Relaxed structures: amorphous La56Zr25Al19 oxide

A learned potential made each cell by melting and quenching, and DFT then relaxed it at 0 K.

A cell of the glass, with its volume free (Al7La21O62Zr10), relaxed in r2SCAN+rVV10:
100
Lattice="11.4004 0 0 0 11.4004 0 0 0 11.4004" pbc="T T T"
O 7.84 1.597 0.036
La 7.453 4.022 0.068
O 3.937 7.667 0.085
Zr 3.882 4.074 0.226
Al 5.637 7.142 0.259
Zr 8.154 8.703 0.513
O 2.252 0.515 0.556
O 2.145 5.371 0.709
La 10.876 6.769 0.826
La 2.414 9.525 0.839
O 5.491 5.486 0.931
O 10.168 9.173 0.933
O 8.585 6.767 1.347
Zr 0.589 1.13 1.525
O 5.854 0.401 1.634
O 6.31 8.206 1.565
Zr 7.866 0.992 2.034
O 3.252 3.339 1.976
O 8.033 3.099 2.192
Al 1.644 4.243 2.244
O 8.139 10.218 2.247
O 11.343 4.926 2.264
O 9.971 0.819 2.355
O 1.314 7.743 2.438
O 0.779 10.649 2.355
O 0.896 2.62 2.818
La 3.461 6.824 2.802
O 3.748 9.153 2.826
Zr 10.198 10.025 2.768
La 4.775 1.979 3.174
La 7.464 6.264 3.271
La 5.873 9.951 3.445
La 9.912 3.411 3.471
O 9.869 8.221 3.615
O 5.718 4.145 3.69
O 2.18 5.058 3.748
O 7.074 0.977 3.952
O 9.312 5.447 4.204
La 0.193 6.569 4.202
O 4.054 0.011 4.299
La 2.017 10.028 4.399
O 10.927 10.35 4.818
O 4.744 6.607 4.887
O 7.166 8.139 4.89
O 2.205 7.799 5.127
O 3.952 2.6 5.415
Zr 4.987 4.523 5.435
La 1.669 3.303 5.532
O 10.674 2.69 5.684
O 1.812 0.688 5.809
La 9.347 8.748 5.842
O 0.536 5.237 6.087
O 6.665 5.531 6.238
Al 6.565 7.264 6.307
Zr 3.851 0.421 6.408
La 7.338 1.198 6.387
O 5.719 11.024 6.448
O 8.276 3.389 6.547
Zr 3.479 7.226 6.51
La 11.045 0.532 6.595
O 3.393 5.198 6.702
O 8.836 10.754 6.92
O 3.108 9.954 6.954
O 5.714 3.306 7.08
Al 9.904 3.53 7.071
O 11.073 7.698 7.106
O 5.25 8.034 7.15
Al 7.098 4.297 7.423
Al 0.051 6.036 7.521
O 7.924 7.531 7.546
O 1.416 2.912 7.899
O 9.988 5.116 7.935
La 6.796 9.644 8.342
O 3.805 1.128 8.351
O 10.061 2.359 8.403
La 3.725 3.511 8.422
O 2.865 7.775 8.518
Al 3.446 9.484 8.647
O 7.128 0.735 8.748
O 11.223 11.08 8.785
O 7.288 4.78 9.067
O 0.942 5.92 9.065
La 0.203 8.841 9.126
Zr 8.559 6.4 9.286
O 4.896 9.971 9.479
La 1.775 0.91 9.642
La 9.224 0.612 9.819
La 0.043 3.779 9.832
O 2.217 10.056 9.772
O 4.015 5.309 9.911
O 9.634 7.876 10.121
Zr 2.583 6.631 10.268
O 2.457 3.118 10.469
O 6.995 7.303 10.491
La 5.701 0.599 10.591
O 7.727 10.156 10.571
O 9.553 5.08 10.663
O 5.345 2.903 10.932
O 1.159 7.922 11.013
O 11.191 1.695 11.153

A cell of the glass, with its volume free (Al7La21O60Zr9), relaxed in r2SCAN+rVV10:
97
Lattice="11.2823 0 0 0 11.2823 0 0 0 11.2823" pbc="T T T"
O 9.392 8.243 0.115
Al 6.766 0.066 0.255
Al 9.563 0.41 0.32
O 1.54 2.932 0.279
Zr 8.818 3.555 0.422
La 3.452 4.984 0.387
La 6.685 6.776 0.489
O 2.46 9.986 0.608
La 3.111 1.093 0.652
La 10.87 6.421 0.85
O 6.878 2.798 1.069
O 5.265 11.186 1.224
O 8.35 5.327 1.318
O 10.756 10.913 1.304
O 8.132 0.25 1.367
O 4.481 8.285 1.531
O 1.457 5.261 1.616
Al 5.706 9.516 1.595
O 5.461 5.337 1.954
O 3.945 2.909 2.09
O 10.235 3.746 2.056
Zr 0.935 3.396 2.282
O 0.558 8.481 2.346
Zr 2.563 8.777 2.307
La 9.131 9.143 2.331
O 1.679 1.526 2.638
Zr 5.717 3.477 2.746
O 6.816 8.732 2.671
O 9.761 6.864 2.91
Zr 9.03 4.979 3.386
O 7.641 3.44 3.719
O 2.821 10.097 3.71
La 5.521 7.01 3.833
O 2.935 7.257 3.777
La 0.394 11.214 3.922
La 8.267 1.078 4.015
O 1.755 4.078 4.042
O 5.619 1.563 4.25
O 9.469 10.421 4.159
O 10.301 1.919 4.313
O 7.572 6.031 4.402
La 3.22 2.114 4.492
O 4.815 4.379 4.462
La 0.2 7.18 4.488
O 10.35 5.015 4.851
Zr 3.04 5.31 5.263
O 1.44 1.197 5.614
O 0.741 9.353 5.714
Al 8.098 7.038 5.771
O 6.805 8.176 5.833
La 3.171 8.752 5.824
Al 5.581 0.754 5.878
O 4.455 6.699 5.929
O 9.671 7.783 5.87
La 0.003 3.198 6.143
La 6.911 3.795 6.118
O 5.369 10.326 6.133
O 1.752 6.636 6.175
O 7.182 1.279 6.41
O 2.601 3.876 6.502
O 4.15 1.412 6.63
O 7.606 5.887 7.003
Al 6.672 9.489 6.962
Zr 10.384 9.39 7.089
O 10.54 0.142 7.262
O 9.05 3.25 7.311
O 8.306 9.944 7.58
La 1.68 0.153 7.668
O 5.401 4.246 7.753
O 0.043 4.866 8.193
La 5.507 6.582 8.169
O 3.419 8.23 8.166
La 8.703 1.118 8.308
La 3.699 2.898 8.365
O 0.734 9.412 8.447
O 1.004 2.202 8.497
La 1.425 6.816 8.521
La 9.092 5.353 8.636
O 9.852 7.984 8.628
O 6.208 8.987 8.609
O 3.186 0.186 9.587
O 2.314 4.715 9.583
Zr 8.264 8.849 9.57
O 7.535 6.917 9.692
Zr 0.628 3.615 9.8
La 4.144 9.352 10.016
O 6.709 1.102 10.139
O 7.587 3.828 10.057
O 9.238 10.681 10.157
O 4.771 6.586 10.444
Al 6.291 2.757 10.649
O 4.585 3.047 10.599
O 10.274 4.634 10.648
O 1.21 7.431 10.749
La 0.331 9.538 10.82
O 9.846 1.966 10.866
O 6.661 9.505 11.273

A cell of the glass, with its volume free (Al7La21O60Zr9), relaxed in r2SCAN+rVV10:
97
Lattice="11.4165 0 0 0 11.4165 0 0 0 11.4165" pbc="T T T"
O 7.957 6.459 0.053
O 8.152 1.615 0.3
O 4.463 3.358 0.26
O 0.439 6.375 0.278
La 9.033 3.965 0.491
O 2.901 9.349 0.615
O 8.956 10.036 0.657
O 0.918 3.956 0.917
O 2.979 6.182 0.853
La 9.909 7.683 0.903
La 6.085 2.002 1.294
O 6.917 4.212 1.32
La 1.031 10.477 1.268
Zr 9.367 0.566 1.457
Al 1.442 5.566 1.488
O 5.559 7.138 1.529
O 5.023 11.274 1.488
La 6.637 9.421 1.7
O 9.845 2.485 2.223
Al 4.06 6.569 2.179
O 9.531 5.581 2.255
O 11.4 8.738 2.62
La 0.627 2.691 2.755
O 8.278 8.114 2.815
O 8.131 11.408 2.91
O 4.453 5.021 3.032
La 7.086 5.956 2.966
O 10.967 0.185 3.096
O 1.193 5.399 3.231
O 2.151 0.462 3.415
O 6.115 1.931 3.644
O 3.268 7.189 3.602
O 5.418 9.674 3.811
La 4.513 0.375 3.99
La 9.488 9.571 4.112
Al 0.757 0.128 4.387
La 10.19 5.409 4.373
La 1.376 8.118 4.391
La 8.279 2.117 4.532
Zr 3.139 5.189 4.527
O 7.993 4.547 4.669
O 10.695 3.13 4.75
O 2.011 3.503 5.149
O 6.294 6.969 5.23
O 10.659 7.495 5.276
O 0.492 10.156 5.439
Zr 5.736 8.815 5.567
O 7.615 9.767 5.599
O 9.445 0.365 5.935
O 0.706 1.079 5.905
Al 0.558 2.836 5.912
O 4.337 4.795 6.059
O 2.085 6.377 6.1
O 3.65 8.758 6.154
O 4.583 0.261 6.321
La 6.581 5.043 6.621
Al 10.956 11.189 6.726
O 7.438 2.723 6.828
Al 8.437 10.586 6.89
Al 2.792 7.607 7.179
O 9.957 9.726 7.31
O 0.238 3.58 7.434
La 2.651 10.792 7.366
O 8.873 5.677 7.495
La 10.833 7.401 7.603
O 6.027 9.37 7.59
La 2.643 4.387 7.693
O 1.449 8.567 7.821
La 5.997 1.213 7.934
O 7.957 0.009 8.336
La 9.335 3.397 8.251
O 0.002 0.225 8.417
O 2.564 1.271 8.595
O 3.737 7.064 8.558
O 4.628 3.406 8.724
O 1.235 5.932 8.987
O 6.33 6.679 9.016
Zr 5.265 8.452 9.061
O 3.584 9.756 9.313
Zr 8.282 6.338 9.486
O 9.38 8.025 9.455
O 7.586 4.255 9.741
La 9.703 10.333 9.826
Zr 0.824 1.416 9.87
O 1.917 3.336 9.866
O 10.027 5.261 9.898
O 10.773 2.83 10.091
O 5.147 0.892 10.202
Zr 3.72 2.346 10.155
Zr 0.452 4.694 10.344
La 1.986 7.883 10.358
O 5.724 9.337 10.833
O 0.172 9.153 10.921
La 5.67 5.25 11.046
Zr 4.131 10.687 11.143
O 2.44 0.739 11.182
O 11.049 0.494 11.403

A cell of the glass, with its volume free (Al7La21O62Zr10), relaxed in r2SCAN+rVV10:
100
Lattice="11.4352 0 0 0 11.4352 0 0 0 11.4352" pbc="T T T"
O 7.165 7.073 0.085
La 10.964 10.978 0.411
La 8.514 2.435 0.511
O 6.359 1.439 0.622
O 4.807 9.955 0.591
Zr 1.607 2.484 1.289
O 0.834 7.511 1.347
O 3.414 1.654 1.395
La 2.877 9.007 1.408
O 10.804 2.873 1.63
O 4.016 6.898 1.586
O 4.998 4.176 1.777
O 7.202 10.12 1.786
La 6.274 7.98 2.011
O 9.864 9.186 1.986
O 0.755 0.565 2.142
La 5.164 0.168 2.246
O 2.202 4.514 2.245
O 7.86 4.238 2.299
O 9.229 0.578 2.61
Al 8.674 10.335 2.672
Al 6.27 3.883 2.921
Zr 3.82 5.472 2.911
Zr 11.234 8.083 2.972
O 10.646 6.052 3.18
O 1.245 9.465 3.248
Zr 10.731 1.833 3.306
O 4.541 9.225 3.317
O 6.248 2.264 3.545
O 7.651 6.901 3.634
Al 1.35 11.189 3.567
Zr 8.847 5.356 3.65
O 1.178 2.547 3.751
O 2.985 0.048 4.045
O 5.507 4.982 4.152
O 2.666 6.423 4.314
O 9.533 3.074 4.4
O 8.376 10.116 4.371
La 0.934 4.778 4.49
O 5.586 0.029 4.696
La 4.188 2.104 4.707
O 0.147 0.208 4.792
La 7.681 0.988 5.037
O 10.599 8.315 4.954
Zr 4.254 9.982 5.148
Al 9.128 9.068 5.519
O 2.899 3.699 5.704
O 8.801 5.195 5.664
Al 2.516 7.007 5.967
O 2.714 8.768 6.034
La 6.308 6.396 6.08
Al 9.593 3.595 6.205
O 5.481 8.79 6.243
La 1.331 1.834 6.301
O 11.363 3.601 6.263
O 0.91 6.579 6.538
O 8.142 7.915 6.457
La 0.575 9.852 6.548
O 5.454 2.402 6.626
O 3.626 0.197 6.754
O 8.659 2.209 6.854
O 3.862 6.369 6.942
O 9.728 9.941 6.936
O 7.167 11.179 7.002
La 10.045 6.508 7.407
Zr 7.077 9.254 7.741
Zr 5.398 0.728 7.8
La 3.962 4.089 7.807
O 0.241 0.532 7.95
O 9.579 4.339 7.917
O 6.558 4.82 7.918
O 2.016 2.818 8.317
La 3.899 8.369 8.39
La 9.304 0.283 8.54
O 6.111 7.529 8.524
O 1.822 9.695 8.528
Zr 7.856 3.306 8.623
O 5.384 10.23 8.764
O 7.035 1.457 9.039
O 4.343 1.625 9.302
O 8.641 6.525 9.275
O 8.119 9.696 9.334
La 0.07 3.502 9.44
La 2.233 0.589 9.47
O 9.425 2.571 9.793
Zr 6.577 6.017 9.855
O 4.603 5.3 9.993
Al 1.272 9.022 10.044
O 10.979 8.914 10.199
O 11.412 5.669 10.312
O 2.542 7.849 10.335
O 7.165 4.045 10.476
La 6.717 10.811 10.816
O 0.683 1.515 10.984
O 8.982 0.253 11.054
O 2.252 3.59 11.121
La 9.727 7.209 11.058
La 4.809 3.058 11.183
O 1.7 10.302 11.188
La 2.08 5.861 11.414

A cell of the glass, with its volume free (Al8La22O63Zr9), relaxed in r2SCAN+rVV10:
102
Lattice="11.6427 0 0 0 11.6427 0 0 0 11.6427" pbc="T T T"
O 5.479 6.322 0.032
La 1.192 4.423 0.232
O 1.69 2.12 0.342
O 5.607 2 0.379
La 10.127 9.878 0.468
O 0.771 10.264 0.576
O 8.283 11.385 0.61
La 9.569 5.973 0.867
La 9.313 2.326 1.053
O 10.867 4.126 1.31
O 7.93 4.32 1.313
O 11.001 0.656 1.583
La 5.726 8.116 1.608
O 10.659 7.934 1.814
O 3.431 8.958 1.804
O 2.204 4.404 2.187
O 7.89 7.321 2.216
O 3.714 0.945 2.343
Al 7.744 11.167 2.266
Zr 5.534 1.84 2.408
O 6.143 10.491 2.355
La 1.278 8.357 2.627
La 1.708 2.143 2.73
O 7.622 1.232 2.817
O 9.029 10.086 2.809
O 5.437 3.67 3.028
O 5.265 6.584 3.253
La 7.133 5.264 3.523
Zr 9.249 8.082 3.537
La 4.107 10.673 3.505
La 3.509 5.174 3.908
O 9.631 6.039 3.886
O 1.699 10.318 3.881
La 10.838 11.424 4.077
O 0.102 1.827 4.319
O 1.769 6.852 4.327
O 5.35 1.149 4.424
O 3.025 2.794 4.532
O 10.922 8.954 4.464
O 8.374 3.851 5.257
O 8.216 8.064 5.314
La 7.577 1.561 5.373
Al 4.403 2.232 5.455
O 9.035 11.5 5.495
Al 1.802 10.144 5.635
Zr 9.977 5.066 5.667
O 3.525 10.115 5.944
O 6.603 5.772 6.001
Al 11.037 8.514 6.132
O 2.598 4.825 6.156
O 0.787 11.42 6.237
La 1.247 2.156 6.306
O 5.552 3.243 6.361
O 11.534 4.132 6.362
Zr 1.578 6.547 6.36
O 11.003 6.798 6.424
Al 6.918 7.414 6.354
O 5.778 8.709 6.396
O 1.103 8.784 6.518
O 6.286 11.626 6.638
O 3.48 1.318 6.665
O 3.392 7.228 6.86
Al 4.153 8.768 7.021
La 7.935 10.088 7.001
Zr 7.224 4.199 7.262
O 10.129 9.197 7.457
O 9.133 5.185 7.563
Zr 4.597 11.589 7.573
O 8.157 2.436 7.723
O 10.955 1.545 8.049
La 3.779 4.853 8.091
O 7.499 7.688 8.079
La 0.158 10.676 8.427
O 1.386 6.02 8.467
O 4.081 9.807 8.484
O 2.007 3.165 8.744
La 9.753 7.115 8.742
La 11.526 3.821 8.78
O 6.323 4.894 8.914
O 8.135 11.342 8.982
O 5.152 1.047 9.1
Zr 9.217 1.371 9.188
O 4.43 6.871 9.395
O 0.333 8.521 9.702
Zr 6.424 7.284 9.844
Al 0.995 6.929 9.93
O 1.729 0.038 9.967
O 10.516 11.371 10.265
La 3.48 1.779 10.509
O 11.252 5.892 10.478
O 8.109 2.295 10.638
O 8.263 6.643 10.557
O 10.852 2.333 10.674
O 3.799 4.352 10.674
La 6.44 11.439 10.774
Al 3.906 6.094 10.892
O 6.305 8.947 10.868
La 2.821 9.684 10.996
La 6.451 3.985 11.154
O 2.273 6.763 11.201
O 4.194 11.271 11.314
Zr 0.35 0.687 11.39

A cell of the glass, with its volume free (Al7La21O62Zr10), relaxed in r2SCAN+rVV10:
100
Lattice="11.5803 0 0 0 11.5803 0 0 0 11.5803" pbc="T T T"
O 1.897 10.943 0.066
O 5.17 7.166 0.346
O 10.105 3.489 0.356
La 8.115 11.373 0.509
O 7.646 4.439 0.621
Al 6.632 8.096 0.623
La 0.044 9.203 0.638
O 2.502 5.148 0.655
O 9.612 6.236 0.79
O 6.296 9.787 0.834
Zr 3.176 7.19 0.867
Zr 11.202 1.925 1.041
Zr 2.762 3.205 1.174
O 1.116 7.193 1.502
O 4.03 0.808 1.571
O 6.847 1.57 1.608
O 4.773 3.384 1.815
O 3.286 9.095 1.768
Zr 9.295 4.355 1.98
O 7.616 7.708 1.985
O 11.471 11.448 1.985
Al 9.304 7.329 2.147
Al 5.263 1.754 2.348
O 1.391 2.057 2.258
O 11.512 4.66 2.272
La 2.162 11.432 2.528
O 10.006 2.389 2.81
O 3.562 6.59 2.842
O 10.278 8.633 2.819
O 8.249 11.048 2.923
Zr 1.462 5.805 3.058
O 2.56 4.119 3.338
O 7.804 4.009 3.416
O 9.426 6.1 3.456
La 7.014 9.196 3.718
La 4.896 4.761 3.789
Zr 3.323 8.519 3.831
La 7.825 1.72 3.948
La 10.393 11.002 3.916
O 5.402 1.848 4.112
O 4.937 9.784 4.24
La 0.352 3.092 4.275
O 6.524 6.52 4.344
O 1.927 9.961 4.301
O 1.64 7.387 4.384
Zr 7.973 5.441 4.878
O 0.501 5.282 4.97
La 10.973 7.584 5.027
O 0.693 0.974 5.412
O 4.112 7.577 5.436
O 9.017 0.568 5.451
O 10.702 9.728 5.828
O 4.34 4.349 6.024
O 7.525 9.006 6.094
O 7.153 4.086 6.172
O 9.092 6.512 6.303
La 4.776 1.481 6.487
La 2.672 6.233 6.475
O 11.108 3.221 6.631
La 1.367 10.477 6.576
La 5.007 9.359 6.74
O 3.591 11.182 6.652
Al 0.225 1.686 7.004
O 0.54 7.357 7.198
Al 7.975 7.64 7.157
La 9.005 10.799 7.259
O 6.407 11.573 7.483
Zr 5.78 4.643 7.601
O 6.476 6.817 7.604
La 10.834 5.254 7.656
O 10.994 0.391 7.858
O 3.173 8.089 7.896
O 1.679 1.836 8.048
O 5.102 2.872 8.349
O 4.057 5.473 8.448
O 8.976 8.325 8.423
O 1.05 9.888 8.909
O 1.172 5.389 9.029
Zr 1.359 7.943 9.044
La 2.747 3.603 9.177
Al 6.386 11.096 9.181
O 5.252 9.739 9.319
La 4.972 7.324 9.487
O 6.666 4.854 9.621
O 7.998 10.514 9.609
O 9.762 5.197 9.661
La 0.703 0.444 9.881
Al 8.633 8.901 10.028
O 6.068 0.575 10.545
O 0.018 7.619 10.49
O 2.852 7.915 10.601
Zr 8.189 5.632 10.714
O 7.468 7.65 10.664
O 3.778 2.829 11.009
La 6.027 2.899 11.08
O 10.411 0.696 11.258
O 1.114 2.723 11.315
La 0.118 5.371 11.331
O 9.445 9.337 11.516
La 4.233 10.582 11.463
